Relaxed structures: CaFI on MgPSe3

In the stack, the two sheets are strained by up to about 3% to share a cell.

The stack (Ca30F30I30Mg14P14Se42), relaxed in r2SCAN+rVV10:
160
Lattice="16.673 0 0 -8.5748 14.5742 0 0 0 27.0124" pbc="T T F"
Se 11.133 0.013 6.998
Se 14.695 0.676 6.992
Se 1.532 1.412 6.989
Se 5.15 2.088 6.981
Se 8.71 2.756 6.993
Se 12.222 3.492 6.996
Se -0.849 4.169 6.991
Se 2.712 4.846 6.982
Se 6.234 5.575 6.98
Se 9.844 6.254 6.99
Se -3.273 6.921 6.987
Se 0.246 7.656 6.99
Se 3.852 8.341 6.98
Se 7.408 9.007 6.981
Se 10.939 9.734 6.984
Se -2.139 10.414 6.994
Se 1.418 11.095 6.993
Se 4.94 11.819 6.987
Se 8.551 12.502 6.984
Se -4.564 13.174 6.986
Se -1.048 13.9 6.991
P 7.124 1.388 7.61
P 1.132 3.474 7.607
P 11.82 5.553 7.616
P 5.828 7.636 7.601
P -0.158 9.717 7.609
P -6.143 11.797 7.599
P 4.536 13.88 7.609
Mg 3.555 0.713 8.683
Mg 14.238 2.764 8.693
Mg 4.69 4.165 8.721
Mg 8.256 4.858 8.677
Mg -1.301 6.238 8.731
Mg 2.276 6.951 8.677
Mg 9.399 8.334 8.727
Mg -3.713 9.001 8.688
Mg 3.408 10.409 8.73
Mg 6.966 11.095 8.675
Mg -2.589 12.501 8.733
Mg 0.96 13.206 8.695
Mg 0.003 0.001 8.752
Mg 10.693 2.094 8.757
P 7.119 1.391 9.83
P 1.132 3.475 9.825
P 11.82 5.552 9.84
P 5.826 7.63 9.818
P -0.156 9.713 9.83
P -6.146 11.794 9.813
P 4.539 13.873 9.828
Se 5.531 0.024 10.441
Se 12.714 1.364 10.445
Se 3.112 2.762 10.421
Se 6.71 3.461 10.418
Se 13.802 4.845 10.446
Se 0.738 5.54 10.439
Se 4.248 6.248 10.426
Se 7.809 6.936 10.418
Se -1.735 8.334 10.446
Se 1.83 9.02 10.439
Se 5.426 9.689 10.447
Se 8.937 10.422 10.41
Se -4.173 11.097 10.449
Se 2.955 12.508 10.445
Se 6.519 13.17 10.44
Se -6.554 13.857 10.42
Se 9.096 0.689 10.461
Se -0.444 2.102 10.457
Se 10.234 4.18 10.457
Se 11.413 7.616 10.454
Se -0.569 11.773 10.453
I 15.026 0.654 14.189
I 11.119 1.628 14.194
I 7.221 2.585 14.211
I 3.317 3.586 14.215
I -0.602 4.535 14.193
I 12.169 5.514 14.196
I 8.273 6.476 14.219
I 4.362 7.471 14.204
I 0.445 8.423 14.199
I -3.453 9.396 14.192
I 9.321 10.371 14.227
I 5.405 11.348 14.191
I 1.495 12.311 14.199
I -2.403 13.276 14.198
I -6.306 14.27 14.224
Ca 8.647 0.168 15.847
Ca 0.831 2.115 15.849
Ca 13.6 3.084 15.844
Ca 9.696 4.054 15.849
Ca 1.88 6.001 15.848
Ca -2.025 6.971 15.845
Ca 10.745 7.941 15.85
Ca 6.834 8.915 15.85
Ca 2.929 9.888 15.846
Ca -0.978 10.857 15.846
Ca 7.881 12.803 15.849
Ca 3.977 13.773 15.845
Ca 4.742 1.14 15.85
Ca 5.788 5.028 15.85
Ca -4.88 11.828 15.85
F 0.307 0.171 17.097
F 6.694 0.654 17.098
F 13.077 1.142 17.095
F 2.788 1.63 17.1
F 9.172 2.113 17.099
F -1.12 2.599 17.096
F 5.265 3.085 17.098
F 11.649 3.571 17.097
F 1.356 4.058 17.097
F 7.741 4.541 17.097
F -2.549 5.028 17.096
F 3.836 5.517 17.098
F 10.221 5.999 17.1
F -0.071 6.485 17.096
F 6.312 6.972 17.097
F -3.976 7.457 17.097
F 2.405 7.944 17.096
F 8.789 8.428 17.099
F -1.501 8.915 17.097
F 4.884 9.403 17.097
F -5.403 9.886 17.1
F 0.977 10.372 17.097
F 7.358 10.859 17.094
F -2.929 11.343 17.097
F 3.455 11.83 17.096
F -6.835 12.317 17.099
F -0.452 12.801 17.098
F 5.931 13.287 17.096
F -4.356 13.772 17.099
F 2.026 14.258 17.096
Ca 15.029 0.656 18.348
Ca 11.124 1.627 18.348
Ca 7.218 2.598 18.348
Ca 3.311 3.571 18.347
Ca -0.596 4.542 18.348
Ca 12.172 5.514 18.348
Ca 8.266 6.485 18.346
Ca 4.359 7.458 18.348
Ca 0.452 8.429 18.347
Ca -3.453 9.4 18.349
Ca 9.313 10.372 18.346
Ca 5.407 11.344 18.348
Ca 1.5 12.315 18.347
Ca -2.405 13.286 18.348
Ca -6.312 14.259 18.346
I 8.647 0.169 19.995
I 4.74 1.142 19.994
I 0.834 2.113 19.994
I 13.601 3.084 19.994
I 9.695 4.056 19.995
I 5.788 5.028 19.994
I 1.882 5.999 19.994
I -2.024 6.971 19.994
I 10.743 7.943 19.995
I 6.836 8.914 19.994
I 2.93 9.886 19.994
I -0.976 10.857 19.995
I -4.883 11.829 19.994
I 7.884 12.8 19.994
I 3.978 13.772 19.994
